Relaxed structures: Fm-3m Al(100) on I4/mmm Sr2ZnN2(001)

2 cells of Al(100) on 1 of Sr2ZnN2(001), with [010] along [010]; the film is strained by −3.4% and −3.4% in the plane and +3.9% along its normal. The learned potential PET-MAD placed the film on the substrate, for up to three pairs of terminations. DFT then relaxed up to 6 Å on each side of the interface, with the rest of the substrate held and the rest of the film rigid, and the same atoms of each slab alone.

The interface (Al12N8Sr8Zn4), relaxed in r2SCAN+rVV10:
32
Lattice="3.8412 0 0 0 3.8412 0 0 0 50.4" pbc="T T F"
Sr 0.005 0.002 7.016
N 1.924 1.92 7.305
Zn 1.922 1.922 9.126
N 1.92 1.92 10.95
Sr 3.837 0 11.132
Sr 1.921 1.921 13.476
N 0 0 13.672
Zn 0 0 15.498
N 0 0 17.325
Sr 1.921 1.921 17.521
Sr 0 0 19.868
N 1.921 1.921 20.064
Zn 1.921 1.921 21.89
N 1.921 1.921 23.716
Sr 0 0 23.913
Sr 1.919 1.921 26.247
N 3.839 0 26.457
Zn 3.836 0.001 28.27
N 3.834 0.001 30.128
Sr 1.914 1.922 30.085
Al 3.833 0.002 32.024
Al 1.91 1.925 33.181
Al 1.909 0.005 35.096
Al 3.83 1.926 35.096
Al 3.829 0.006 37.235
Al 1.909 1.927 37.282
Al 1.908 0.007 39.33
Al 3.829 1.927 39.33
Al 3.828 0.005 41.406
Al 1.907 1.926 41.406
Al 1.909 0.004 43.487
Al 3.83 1.924 43.487

The strained slab of Fm-3m Al(100) alone (Al12), relaxed in r2SCAN+rVV10:
12
Lattice="3.8412 0 0 0 3.8412 0 0 0 24" pbc="T T F"
Al 3.827 0.01 6.682
Al 1.906 1.93 6.682
Al 1.906 0.01 8.807
Al 3.827 1.93 8.806
Al 3.826 0.01 10.93
Al 1.905 1.93 10.93
Al 1.905 0.01 13.028
Al 3.825 1.931 13.028
Al 3.824 0.008 15.104
Al 1.904 1.929 15.104
Al 1.906 0.007 17.185
Al 3.826 1.927 17.185
